Relaxed structures from a DFT study of P at the coincidence interface of Ir(111) with bcc Ta(110)

They can include metastable forms and reference structures, such as a clean host or a free molecule. Learned potentials proposed many of the starting structures, and made any amorphous part.

A periodic cell (Ir71PTa40), relaxed in r2SCAN with the first 22 atoms held:
112
Lattice="-4.078 7.0634 0 -6.7967 -7.0634 0 -0.947 -0.6161 22.7645" pbc="T T T"
Ta -8.378 -6.227 19.543
Ta -6.576 -2.019 19.515
Ta -7.019 0.836 19.543
Ta -5.216 5.044 19.515
Ta -5.884 -4.932 19.557
Ta -8.95 -3.5 19.553
Ta -9.434 -0.747 19.55
Ta -3.997 -0.747 19.55
Ta -4.524 2.131 19.557
Ta -7.591 3.563 19.553
Ir -7.077 -4.745 21.827
Ir -8.327 -2.372 21.829
Ir -5.56 -2.445 21.777
Ir -2.89 -2.372 21.829
Ir -2.92 2.25 21.818
Ir -8.357 2.25 21.818
Ir -5.717 2.318 21.827
Ir -4.201 4.618 21.777
Ir -7.022 -0.145 21.869
Ir -1.585 -0.145 21.869
Ir -9.772 0.006 21.919
Ir -4.335 0.006 21.919
Ir -7.44 -4.945 1.345
Ir -8.767 -2.591 1.339
Ir -6.064 -2.563 1.314
Ir -3.332 -2.588 1.343
Ir -10.147 -0.235 1.34
Ir -4.712 -0.234 1.346
Ir -6.083 2.119 1.346
Ir -4.703 4.501 1.314
Ir -4.738 -4.894 1.359
Ir -7.46 -0.198 1.357
Ir -2.023 -0.197 1.359
Ir -3.378 2.169 1.36
Ir -6.086 -5.704 3.556
Ir -7.431 -3.347 3.552
Ir -4.717 -3.332 3.564
Ir -8.804 -0.997 3.55
Ir -6.088 -0.988 3.554
Ir -3.358 -1.004 3.559
Ir -7.447 1.368 3.558
Ir -4.727 1.36 3.552
Ir -2.009 1.367 3.559
Ir -6.069 3.715 3.551
Ir -3.36 3.732 3.56
Ir -4.721 6.073 3.554
Ir -7.459 -6.474 5.782
Ir -8.801 -4.116 5.766
Ir -6.084 -4.128 5.766
Ir -10.16 -1.767 5.78
Ir -7.439 -1.764 5.761
Ir -4.737 -1.755 5.769
Ir -2.011 -1.767 5.761
Ir -8.808 0.571 5.768
Ir -6.098 0.598 5.778
Ir -3.377 0.574 5.751
Ir -7.442 2.946 5.772
Ir -4.717 2.935 5.768
Ir -7.431 -4.89 7.967
Ir -6.075 -2.56 7.965
Ir -8.833 -2.504 8.021
Ir -3.396 -2.513 7.981
Ir -10.21 -0.171 7.999
Ir -7.461 -0.189 8.014
Ir -4.766 -0.161 7.991
Ir -2.04 -0.202 7.996
Ir -8.799 2.136 7.976
Ir -3.381 2.149 7.981
Ir -6.092 2.196 7.979
Ir -4.754 4.525 7.978
P -3.014 3.461 9.874
Ir -4.711 -3.372 10.145
Ir -6.159 -1.016 10.239
Ir -6.164 3.859 10.22
Ir -4.787 6.045 10.208
Ir -6.099 -5.638 10.302
Ir -7.451 -3.224 10.294
Ir -3.478 -0.864 10.336
Ir -7.325 1.376 10.273
Ir -1.929 1.363 10.264
Ir -8.89 -0.867 10.354
Ir -4.647 1.678 10.452
Ta -3.636 4.143 12.18
Ta -5.034 -2.76 12.549
Ta -2.425 -1.524 12.55
Ta -10.864 -0.135 12.519
Ta -5.505 -0.011 12.531
Ta -8.56 1.412 12.534
Ta -7.399 -4.421 12.555
Ta -7.89 -1.513 12.58
Ta -3.071 1.292 12.606
Ta -6.083 2.721 12.562
Ta -8.942 -3.581 14.803
Ta -5.063 4.873 14.816
Ta -5.92 -4.985 14.9
Ta -6.477 -2.163 14.9
Ta -9.439 -0.74 14.893
Ta -4.013 -0.744 14.912
Ta -1.555 0.649 14.885
Ta -7.029 0.685 14.888
Ta -4.567 2.062 14.9
Ta -7.569 3.507 14.869
Ta -7.42 -4.244 17.19
Ta -4.995 -2.811 17.188
Ta -7.987 -1.409 17.183
Ta -2.531 -1.404 17.184
Ta -10.948 -0.007 17.216
Ta -5.52 0.002 17.231
Ta -8.516 1.434 17.201
Ta -3.074 1.416 17.195
Ta -6.052 2.831 17.194
Ta -3.635 4.234 17.163

A periodic cell (Ir71PTa40), relaxed in r2SCAN with the first 22 atoms held:
112
Lattice="-4.078 7.0634 0 -6.7967 -7.0634 0 -0.947 -0.6161 22.7645" pbc="T T T"
Ta -8.378 -6.227 19.543
Ta -6.576 -2.019 19.515
Ta -7.019 0.836 19.543
Ta -5.216 5.044 19.515
Ta -5.884 -4.932 19.557
Ta -8.95 -3.5 19.553
Ta -9.434 -0.747 19.55
Ta -3.997 -0.747 19.55
Ta -4.524 2.131 19.557
Ta -7.591 3.563 19.553
Ir -7.077 -4.745 21.827
Ir -8.327 -2.372 21.829
Ir -5.56 -2.445 21.777
Ir -2.89 -2.372 21.829
Ir -2.92 2.25 21.818
Ir -8.357 2.25 21.818
Ir -5.717 2.318 21.827
Ir -4.201 4.618 21.777
Ir -7.022 -0.145 21.869
Ir -1.585 -0.145 21.869
Ir -9.772 0.006 21.919
Ir -4.335 0.006 21.919
Ir -7.432 -4.987 1.347
Ir -8.76 -2.634 1.341
Ir -6.054 -2.602 1.319
Ir -3.325 -2.635 1.34
Ir -10.137 -0.275 1.34
Ir -4.7 -0.277 1.338
Ir -6.074 2.075 1.342
Ir -4.695 4.464 1.316
Ir -7.452 -0.242 1.355
Ir -2.015 -0.242 1.363
Ir -8.808 2.128 1.363
Ir -3.368 2.128 1.361
Ir -8.778 -1.068 3.55
Ir -4.715 1.288 3.55
Ir -4.711 5.998 3.548
Ir -6.069 -5.777 3.561
Ir -7.411 -3.416 3.562
Ir -4.703 -3.404 3.558
Ir -6.071 -1.058 3.557
Ir -3.352 -1.069 3.558
Ir -7.433 1.297 3.555
Ir -2.006 1.296 3.562
Ir -6.056 3.644 3.557
Ir -3.346 3.658 3.553
Ir -0.648 0.487 5.747
Ir -3.355 5.217 5.742
Ir -6.06 -4.22 5.769
Ir -7.418 -1.861 5.781
Ir -4.704 -1.855 5.767
Ir -1.985 -1.869 5.772
Ir -8.785 0.482 5.776
Ir -6.08 0.498 5.779
Ir -3.355 0.487 5.775
Ir -4.697 2.847 5.775
Ir -7.418 2.851 5.774
Ir -1.985 2.86 5.762
Ir -7.426 -5.024 7.987
Ir -6.039 -2.665 7.992
Ir -8.8 -2.614 7.988
Ir -3.365 -2.646 7.987
Ir -10.183 -0.276 7.963
Ir -7.432 -0.309 8.03
Ir -4.731 -0.274 7.984
Ir -2.022 -0.329 8.002
Ir -8.758 2.016 7.961
Ir -3.338 2.027 7.952
Ir -6.065 2.054 8.028
Ir -4.679 4.395 7.972
P -7.56 -3.557 9.786
Ir -6.08 -5.767 10.218
Ir -6.04 3.705 10.187
Ir -4.714 5.908 10.247
Ir -4.553 -3.631 10.257
Ir -3.635 -1.167 10.297
Ir -8.937 -1.029 10.288
Ir -4.65 1.345 10.259
Ir -3.138 3.49 10.267
Ir -7.244 1.062 10.389
Ir -1.955 1.061 10.377
Ir -6.326 -1.631 10.498
Ta -7.411 -3.951 12.262
Ta -6.903 -6.747 12.514
Ta -2.404 -1.25 12.516
Ta -5.464 0.181 12.5
Ta -8.55 1.665 12.537
Ta -3.619 4.562 12.521
Ta -4.913 -2.572 12.599
Ta -7.915 -1.143 12.636
Ta -3.092 1.669 12.574
Ta -6.022 2.911 12.557
Ta -5.943 -4.746 14.84
Ta -8.892 -3.336 14.809
Ta -6.446 -1.94 14.908
Ta -9.46 -0.506 14.892
Ta -3.98 -0.537 14.88
Ta -6.99 0.882 14.912
Ta -1.571 0.885 14.893
Ta -4.537 2.295 14.896
Ta -7.531 3.695 14.88
Ta -5.091 5.115 14.888
Ta -7.409 -4.122 17.18
Ta -4.987 -2.718 17.183
Ta -7.973 -1.289 17.188
Ta -2.53 -1.306 17.188
Ta -10.952 0.118 17.216
Ta -5.504 0.106 17.235
Ta -8.513 1.527 17.197
Ta -3.062 1.53 17.192
Ta -6.045 2.92 17.198
Ta -3.623 4.361 17.173

A periodic cell (Ir71PTa40), relaxed in r2SCAN with the first 22 atoms held:
112
Lattice="-4.078 7.0634 0 -6.7967 -7.0634 0 -0.947 -0.6161 22.7645" pbc="T T T"
Ta -8.378 -6.227 19.543
Ta -6.576 -2.019 19.515
Ta -7.019 0.836 19.543
Ta -5.216 5.044 19.515
Ta -5.884 -4.932 19.557
Ta -8.95 -3.5 19.553
Ta -9.434 -0.747 19.55
Ta -3.997 -0.747 19.55
Ta -4.524 2.131 19.557
Ta -7.591 3.563 19.553
Ir -7.077 -4.745 21.827
Ir -8.327 -2.372 21.829
Ir -5.56 -2.445 21.777
Ir -2.89 -2.372 21.829
Ir -2.92 2.25 21.818
Ir -8.357 2.25 21.818
Ir -5.717 2.318 21.827
Ir -4.201 4.618 21.777
Ir -7.022 -0.145 21.869
Ir -1.585 -0.145 21.869
Ir -9.772 0.006 21.919
Ir -4.335 0.006 21.919
Ir -7.425 -4.967 1.348
Ir -8.752 -2.611 1.341
Ir -6.046 -2.579 1.317
Ir -3.313 -2.61 1.34
Ir -10.132 -0.254 1.345
Ir -4.692 -0.254 1.341
Ir -6.066 2.097 1.342
Ir -4.686 4.484 1.314
Ir -7.445 -0.219 1.358
Ir -2.006 -0.218 1.357
Ir -8.8 2.15 1.36
Ir -3.36 2.151 1.36
Ir -6.06 -5.736 3.562
Ir -7.397 -3.38 3.554
Ir -4.685 -3.365 3.559
Ir -8.766 -1.036 3.552
Ir -6.051 -1.023 3.553
Ir -3.331 -1.03 3.553
Ir -7.421 1.337 3.556
Ir -4.704 1.33 3.552
Ir -1.987 1.337 3.559
Ir -6.042 3.683 3.552
Ir -3.334 3.699 3.559
Ir -4.696 6.043 3.561
Ir -7.432 -6.511 5.781
Ir -8.761 -4.151 5.769
Ir -6.039 -4.175 5.763
Ir -10.119 -1.804 5.772
Ir -7.395 -1.814 5.771
Ir -4.675 -1.799 5.771
Ir -1.962 -1.818 5.774
Ir -8.777 0.527 5.75
Ir -6.063 0.546 5.769
Ir -3.33 0.542 5.751
Ir -7.399 2.899 5.779
Ir -4.681 2.893 5.779
Ir -7.404 -4.927 7.996
Ir -8.745 -2.578 8.001
Ir -5.99 -2.636 7.95
Ir -3.32 -2.603 8.007
Ir -7.432 -0.253 7.988
Ir -2.001 -0.263 7.99
Ir -10.169 -0.215 7.978
Ir -4.709 -0.216 7.977
Ir -8.767 2.056 7.956
Ir -6.057 2.123 8.015
Ir -3.295 2.085 7.971
Ir -4.638 4.444 7.979
P -6.034 -1.004 9.943
Ir -6.096 -5.693 10.246
Ir -4.477 -3.635 10.227
Ir -3.13 3.58 10.205
Ir -5.98 3.763 10.222
Ir -4.81 5.998 10.234
Ir -7.224 -2.983 10.288
Ir -9.024 -1.011 10.342
Ir -1.946 1.236 10.285
Ir -4.636 1.468 10.281
Ir -3.674 -1.055 10.368
Ir -7.209 1.011 10.39
Ta -6.943 -6.983 12.518
Ta -7.523 -4.255 12.494
Ta -5.09 -2.747 12.521
Ta -5.535 0.034 12.503
Ta -8.629 1.468 12.534
Ta -6.15 2.765 12.538
Ta -3.726 4.366 12.513
Ta -7.941 -1.391 12.585
Ta -2.498 -1.44 12.565
Ta -3.179 1.47 12.555
Ta -5.98 -4.898 14.875
Ta -8.974 -3.471 14.853
Ta -6.51 -2.084 14.885
Ta -9.502 -0.65 14.896
Ta -4.062 -0.661 14.882
Ta -7.051 0.753 14.874
Ta -1.634 0.763 14.889
Ta -4.605 2.162 14.895
Ta -7.618 3.574 14.864
Ta -5.154 4.985 14.889
Ta -7.437 -4.194 17.193
Ta -5.017 -2.776 17.179
Ta -8 -1.355 17.187
Ta -2.563 -1.359 17.187
Ta -5.536 0.045 17.22
Ta -10.975 0.051 17.218
Ta -8.536 1.467 17.189
Ta -3.099 1.468 17.195
Ta -6.077 2.864 17.195
Ta -3.658 4.291 17.178

A periodic cell (Ir71PTa40), relaxed in r2SCAN with the first 22 atoms held:
112
Lattice="-4.078 7.0634 0 -6.7967 -7.0634 0 -0.947 -0.6161 22.7645" pbc="T T T"
Ta -8.378 -6.227 19.543
Ta -6.576 -2.019 19.515
Ta -7.019 0.836 19.543
Ta -5.216 5.044 19.515
Ta -5.884 -4.932 19.557
Ta -8.95 -3.5 19.553
Ta -9.434 -0.747 19.55
Ta -3.997 -0.747 19.55
Ta -4.524 2.131 19.557
Ta -7.591 3.563 19.553
Ir -7.077 -4.745 21.827
Ir -8.327 -2.372 21.829
Ir -5.56 -2.445 21.777
Ir -2.89 -2.372 21.829
Ir -2.92 2.25 21.818
Ir -8.357 2.25 21.818
Ir -5.717 2.318 21.827
Ir -4.201 4.618 21.777
Ir -7.022 -0.145 21.869
Ir -1.585 -0.145 21.869
Ir -9.772 0.006 21.919
Ir -4.335 0.006 21.919
Ir -7.389 -4.969 1.341
Ir -8.718 -2.613 1.343
Ir -6.014 -2.582 1.313
Ir -3.279 -2.613 1.341
Ir -10.1 -0.26 1.34
Ir -4.664 -0.26 1.342
Ir -6.031 2.094 1.341
Ir -4.653 4.482 1.312
Ir -7.411 -0.221 1.361
Ir -1.973 -0.219 1.364
Ir -8.762 2.148 1.357
Ir -3.325 2.145 1.366
Ir -5.996 -5.741 3.547
Ir -1.93 1.336 3.547
Ir -7.343 -3.385 3.559
Ir -4.633 -3.372 3.557
Ir -8.714 -1.037 3.563
Ir -5.999 -1.03 3.556
Ir -3.277 -1.037 3.557
Ir -7.366 1.331 3.553
Ir -4.645 1.325 3.558
Ir -5.987 3.678 3.553
Ir -3.279 3.693 3.564
Ir -4.641 6.031 3.554
Ir -7.349 -6.516 5.741
Ir -8.699 -4.176 5.76
Ir -5.969 -4.184 5.77
Ir -10.043 -1.807 5.767
Ir -7.323 -1.822 5.781
Ir -4.601 -1.812 5.767
Ir -1.878 -1.822 5.785
Ir -8.688 0.531 5.768
Ir -5.972 0.547 5.757
Ir -3.25 0.531 5.765
Ir -7.334 2.89 5.775
Ir -4.611 2.885 5.777
Ir -7.324 -4.933 7.971
Ir -8.646 -2.605 8.04
Ir -5.896 -2.639 7.953
Ir -3.203 -2.608 8.011
Ir -7.284 -0.267 8.003
Ir -1.863 -0.254 7.982
Ir -10.061 -0.224 7.989
Ir -4.61 -0.229 7.969
Ir -8.664 2.098 7.99
Ir -5.961 2.117 8.008
Ir -3.23 2.085 7.999
Ir -4.543 4.428 7.96
P -8.782 -0.915 9.792
Ir -7.173 -3.363 10.195
Ir -5.81 -1.144 10.223
Ir -3.217 -0.985 10.171
Ir -5.825 3.752 10.239
Ir -5.98 -5.713 10.296
Ir -4.37 -3.543 10.329
Ir -4.669 1.298 10.29
Ir -1.785 1.255 10.294
Ir -3.081 3.566 10.323
Ir -4.495 5.956 10.312
Ir -7.356 0.989 10.447
Ta -8.23 -1.402 12.178
Ta -7.752 -4.189 12.533
Ta -5.324 -2.75 12.528
Ta -3.301 1.372 12.523
Ta -6.344 2.764 12.531
Ta -7.152 -6.958 12.563
Ta -2.677 -1.506 12.558
Ta -5.793 0.037 12.561
Ta -8.789 1.483 12.611
Ta -3.957 4.27 12.576
Ta -6.709 -2.064 14.822
Ta -9.618 -0.669 14.814
Ta -6.123 -4.89 14.898
Ta -9.123 -3.491 14.872
Ta -3.678 -3.495 14.893
Ta -4.2 -0.686 14.87
Ta -1.76 0.741 14.903
Ta -7.19 0.766 14.902
Ta -4.723 2.135 14.887
Ta -5.288 4.976 14.909
Ta -7.507 -4.195 17.197
Ta -5.095 -2.781 17.176
Ta -8.07 -1.359 17.175
Ta -2.635 -1.375 17.199
Ta -11.033 0.041 17.209
Ta -5.601 0.033 17.209
Ta -3.161 1.444 17.203
Ta -8.602 1.467 17.198
Ta -6.134 2.86 17.21
Ta -3.718 4.283 17.173

A periodic cell (Ir71PTa40), relaxed in r2SCAN with the first 22 atoms held:
112
Lattice="-4.078 7.0634 0 -6.7967 -7.0634 0 -0.947 -0.6161 22.7645" pbc="T T T"
Ta -8.378 -6.227 19.543
Ta -6.576 -2.019 19.515
Ta -7.019 0.836 19.543
Ta -5.216 5.044 19.515
Ta -5.884 -4.932 19.557
Ta -8.95 -3.5 19.553
Ta -9.434 -0.747 19.55
Ta -3.997 -0.747 19.55
Ta -4.524 2.131 19.557
Ta -7.591 3.563 19.553
Ir -7.077 -4.745 21.827
Ir -8.327 -2.372 21.829
Ir -5.56 -2.445 21.777
Ir -2.89 -2.372 21.829
Ir -2.92 2.25 21.818
Ir -8.357 2.25 21.818
Ir -5.717 2.318 21.827
Ir -4.201 4.618 21.777
Ir -7.022 -0.145 21.869
Ir -1.585 -0.145 21.869
Ir -9.772 0.006 21.919
Ir -4.335 0.006 21.919
Ir -7.458 -4.964 1.346
Ir -8.784 -2.612 1.336
Ir -6.08 -2.583 1.319
Ir -3.35 -2.613 1.336
Ir -10.16 -0.254 1.34
Ir -4.723 -0.255 1.341
Ir -6.099 2.097 1.346
Ir -4.72 4.482 1.316
Ir -4.756 -4.914 1.363
Ir -7.476 -0.221 1.357
Ir -2.039 -0.219 1.355
Ir -3.395 2.148 1.36
Ir -6.116 -5.744 3.553
Ir -7.461 -3.383 3.56
Ir -4.745 -3.366 3.558
Ir -8.832 -1.032 3.554
Ir -6.124 -1.021 3.559
Ir -3.391 -1.035 3.55
Ir -7.478 1.335 3.558
Ir -4.755 1.325 3.553
Ir -2.041 1.327 3.558
Ir -6.093 3.686 3.552
Ir -3.385 3.696 3.551
Ir -4.753 6.036 3.551
Ir -6.115 -4.178 5.762
Ir -7.496 -1.816 5.776
Ir -4.783 -1.808 5.751
Ir -2.054 -1.811 5.774
Ir -8.842 0.527 5.77
Ir -6.136 0.55 5.77
Ir -3.413 0.524 5.767
Ir -0.697 0.538 5.776
Ir -7.482 2.911 5.762
Ir -4.756 2.899 5.765
Ir -2.037 2.898 5.762
Ir -3.42 5.255 5.775
Ir -3.378 2.081 7.927
Ir -7.484 -4.939 7.984
Ir -8.905 -2.589 7.984
Ir -6.148 -2.628 7.966
Ir -3.481 -2.577 7.965
Ir -7.502 -0.258 8.024
Ir -2.063 -0.257 8.026
Ir -10.221 -0.231 7.989
Ir -4.797 -0.233 7.975
Ir -8.816 2.076 7.951
Ir -6.137 2.139 7.966
Ir -4.795 4.45 8.003
P -4.784 1.298 10.017
Ir -6.061 -5.697 10.239
Ir -7.603 -3.353 10.184
Ir -4.837 -3.442 10.181
Ir -6.312 3.94 10.235
Ir -6.231 -1.194 10.263
Ir -8.928 -0.998 10.324
Ir -7.147 1.261 10.33
Ir -1.835 1.264 10.319
Ir -3.687 3.337 10.279
Ir -4.76 5.969 10.251
Ir -3.625 -0.751 10.414
Ta -7.227 -4.194 12.534
Ta -4.787 -2.588 12.543
Ta -10.774 0.108 12.518
Ta -5.402 0.147 12.511
Ta -8.426 1.603 12.519
Ta -3 1.561 12.55
Ta -5.864 2.919 12.523
Ta -3.406 4.428 12.538
Ta -7.741 -1.319 12.559
Ta -2.289 -1.298 12.56
Ta -5.816 -4.847 14.886
Ta -8.799 -3.451 14.864
Ta -6.366 -2.021 14.894
Ta -9.343 -0.617 14.894
Ta -3.923 -0.598 14.88
Ta -6.922 0.816 14.873
Ta -1.48 0.806 14.893
Ta -4.467 2.226 14.886
Ta -7.445 3.636 14.864
Ta -5.007 5.038 14.882
Ta -7.365 -4.175 17.19
Ta -4.945 -2.747 17.183
Ta -7.93 -1.337 17.184
Ta -2.495 -1.336 17.183
Ta -10.909 0.064 17.222
Ta -5.474 0.071 17.221
Ta -8.469 1.486 17.194
Ta -3.034 1.484 17.198
Ta -6.009 2.892 17.192
Ta -3.587 4.312 17.181

A periodic cell (Ir71PTa40), relaxed in r2SCAN with the first 22 atoms held:
112
Lattice="-4.078 7.0634 0 -6.7967 -7.0634 0 -0.947 -0.6161 22.7645" pbc="T T T"
Ta -8.378 -6.227 19.543
Ta -6.576 -2.019 19.515
Ta -7.019 0.836 19.543
Ta -5.216 5.044 19.515
Ta -5.884 -4.932 19.557
Ta -8.95 -3.5 19.553
Ta -9.434 -0.747 19.55
Ta -3.997 -0.747 19.55
Ta -4.524 2.131 19.557
Ta -7.591 3.563 19.553
Ir -7.077 -4.745 21.827
Ir -8.327 -2.372 21.829
Ir -5.56 -2.445 21.777
Ir -2.89 -2.372 21.829
Ir -2.92 2.25 21.818
Ir -8.357 2.25 21.818
Ir -5.717 2.318 21.827
Ir -4.201 4.618 21.777
Ir -7.022 -0.145 21.869
Ir -1.585 -0.145 21.869
Ir -9.772 0.006 21.919
Ir -4.335 0.006 21.919
Ir -7.471 -4.96 1.346
Ir -8.796 -2.606 1.338
Ir -6.091 -2.575 1.315
Ir -3.365 -2.606 1.342
Ir -10.17 -0.248 1.342
Ir -4.733 -0.245 1.343
Ir -4.732 4.489 1.321
Ir -4.77 -4.91 1.361
Ir -7.486 -0.213 1.355
Ir -2.047 -0.213 1.358
Ir -6.111 2.108 1.35
Ir -3.406 2.155 1.361
Ir -7.481 -3.37 3.55
Ir -3.412 -1.021 3.549
Ir -6.135 -5.728 3.56
Ir -4.772 -3.355 3.552
Ir -8.845 -1.02 3.555
Ir -6.132 -1.015 3.551
Ir -7.497 1.34 3.56
Ir -4.772 1.334 3.556
Ir -2.057 1.343 3.567
Ir -6.117 3.694 3.559
Ir -3.403 3.708 3.555
Ir -4.77 6.051 3.56
Ir -4.792 2.913 5.743
Ir -6.149 -4.154 5.766
Ir -7.513 -1.806 5.772
Ir -4.803 -1.79 5.777
Ir -2.083 -1.799 5.758
Ir -8.874 0.543 5.776
Ir -3.428 0.539 5.774
Ir -6.16 0.556 5.768
Ir -0.721 0.56 5.781
Ir -7.519 2.92 5.756
Ir -2.062 2.91 5.781
Ir -3.44 5.271 5.778
Ir -3.484 2.118 7.937
Ir -8.93 -2.571 7.999
Ir -6.174 -2.598 7.987
Ir -3.492 -2.553 7.981
Ir -10.253 -0.217 7.981
Ir -7.544 -0.244 8.017
Ir -4.833 -0.203 7.981
Ir -8.865 2.099 7.956
Ir -6.178 2.156 7.953
Ir -4.819 4.468 7.965
Ir -7.558 -4.926 8.056
Ir -2.119 -0.218 8.051
P -1.693 1.033 10.075
Ir -4.854 -3.434 10.197
Ir -7.469 1.33 10.22
Ir -4.877 1.379 10.191
Ir -3.487 3.606 10.155
Ir -6.227 3.779 10.183
Ir -6.149 -5.682 10.29
Ir -7.588 -3.249 10.257
Ir -6.19 -1.053 10.292
Ir -4.817 5.972 10.29
Ir -8.959 -1.002 10.365
Ir -3.525 -0.923 10.396
Ta -2.903 1.53 12.252
Ta -7.157 -4.22 12.538
Ta -5.266 0.094 12.524
Ta -5.816 2.845 12.505
Ta -3.36 4.352 12.545
Ta -4.768 -2.642 12.568
Ta -2.249 -1.384 12.575
Ta -7.697 -1.33 12.581
Ta -10.684 0.027 12.569
Ta -8.396 1.569 12.556
Ta -1.464 0.78 14.827
Ta -4.389 2.178 14.828
Ta -5.793 -4.878 14.906
Ta -8.757 -3.469 14.861
Ta -6.332 -2.047 14.908
Ta -9.306 -0.641 14.915
Ta -3.873 -0.649 14.899
Ta -6.87 0.788 14.888
Ta -7.401 3.596 14.866
Ta -4.955 5 14.887
Ta -7.355 -4.191 17.189
Ta -4.928 -2.766 17.189
Ta -7.912 -1.34 17.193
Ta -2.47 -1.348 17.179
Ta -10.896 0.057 17.218
Ta -5.45 0.063 17.221
Ta -8.447 1.48 17.209
Ta -3.013 1.471 17.18
Ta -5.979 2.879 17.183
Ta -3.566 4.291 17.179

A periodic cell (Ir71PTa40), relaxed in r2SCAN with the first 22 atoms held:
112
Lattice="-4.078 7.0634 0 -6.7967 -7.0634 0 -0.947 -0.6161 22.7645" pbc="T T T"
Ta -8.378 -6.227 19.543
Ta -6.576 -2.019 19.515
Ta -7.019 0.836 19.543
Ta -5.216 5.044 19.515
Ta -5.884 -4.932 19.557
Ta -8.95 -3.5 19.553
Ta -9.434 -0.747 19.55
Ta -3.997 -0.747 19.55
Ta -4.524 2.131 19.557
Ta -7.591 3.563 19.553
Ir -7.077 -4.745 21.827
Ir -8.327 -2.372 21.829
Ir -5.56 -2.445 21.777
Ir -2.89 -2.372 21.829
Ir -2.92 2.25 21.818
Ir -8.357 2.25 21.818
Ir -5.717 2.318 21.827
Ir -4.201 4.618 21.777
Ir -7.022 -0.145 21.869
Ir -1.585 -0.145 21.869
Ir -9.772 0.006 21.919
Ir -4.335 0.006 21.919
Ir -7.432 -4.964 1.339
Ir -8.763 -2.609 1.334
Ir -6.068 -2.583 1.325
Ir -10.14 -0.25 1.338
Ir -4.704 -0.256 1.329
Ir -6.076 2.099 1.339
Ir -4.696 4.487 1.308
Ir -3.321 -2.604 1.359
Ir -7.454 -0.214 1.353
Ir -2.015 -0.213 1.351
Ir -8.809 2.152 1.359
Ir -3.373 2.152 1.357
Ir -7.415 -3.373 3.548
Ir -8.788 -1.028 3.549
Ir -6.068 -1.012 3.546
Ir -3.354 -1.023 3.542
Ir -4.712 1.333 3.547
Ir -2.002 1.341 3.549
Ir -6.067 3.691 3.546
Ir -3.351 3.701 3.547
Ir -4.715 6.044 3.549
Ir -6.077 -5.732 3.556
Ir -4.713 -3.361 3.563
Ir -7.436 1.337 3.552
Ir -4.709 2.906 5.748
Ir -8.799 -4.15 5.756
Ir -6.075 -4.167 5.767
Ir -10.153 -1.81 5.765
Ir -7.415 -1.803 5.758
Ir -4.706 -1.788 5.776
Ir -1.993 -1.81 5.764
Ir -8.792 0.535 5.761
Ir -6.066 0.567 5.763
Ir -3.36 0.574 5.754
Ir -0.657 0.56 5.762
Ir -7.433 2.912 5.759
Ir -8.77 -2.546 7.938
Ir -4.669 4.404 7.915
Ir -7.461 -4.92 7.977
Ir -6.045 -2.627 7.962
Ir -3.352 -2.596 7.97
Ir -7.425 -0.257 8
Ir -1.976 -0.293 8.008
Ir -10.175 -0.23 7.975
Ir -4.715 -0.158 7.979
Ir -8.781 2.066 7.959
Ir -6.121 2.13 7.963
P -3.146 1.647 8.443
Ir -3.29 3.522 10.015
Ir -4.658 -3.486 10.16
Ir -7.417 -3.343 10.216
Ir -6.032 3.715 10.19
Ir -6.063 -5.735 10.282
Ir -8.865 -1.054 10.26
Ir -6.101 -1.107 10.265
Ir -3.444 -1.084 10.279
Ir -7.352 1.249 10.303
Ir -4.733 1.307 10.331
Ir -4.699 5.919 10.251
Ir -1.858 1.183 10.419
Ta -5.006 -2.693 12.528
Ta -10.916 0.022 12.546
Ta -8.572 1.49 12.547
Ta -6.079 2.79 12.55
Ta -3.648 4.328 12.459
Ta -7.416 -4.293 12.553
Ta -7.883 -1.44 12.555
Ta -2.421 -1.422 12.554
Ta -5.543 0.055 12.559
Ta -3.149 1.474 12.587
Ta -8.939 -3.491 14.85
Ta -5.927 -4.91 14.903
Ta -6.472 -2.088 14.892
Ta -9.445 -0.671 14.901
Ta -4.013 -0.665 14.9
Ta -1.581 0.746 14.905
Ta -7.037 0.755 14.908
Ta -4.584 2.157 14.912
Ta -7.57 3.583 14.865
Ta -5.095 4.973 14.879
Ta -7.419 -4.2 17.196
Ta -4.998 -2.776 17.183
Ta -7.983 -1.366 17.189
Ta -2.54 -1.362 17.187
Ta -10.956 0.038 17.224
Ta -5.521 0.039 17.228
Ta -8.518 1.462 17.203
Ta -3.08 1.459 17.2
Ta -6.058 2.867 17.199
Ta -3.638 4.281 17.181
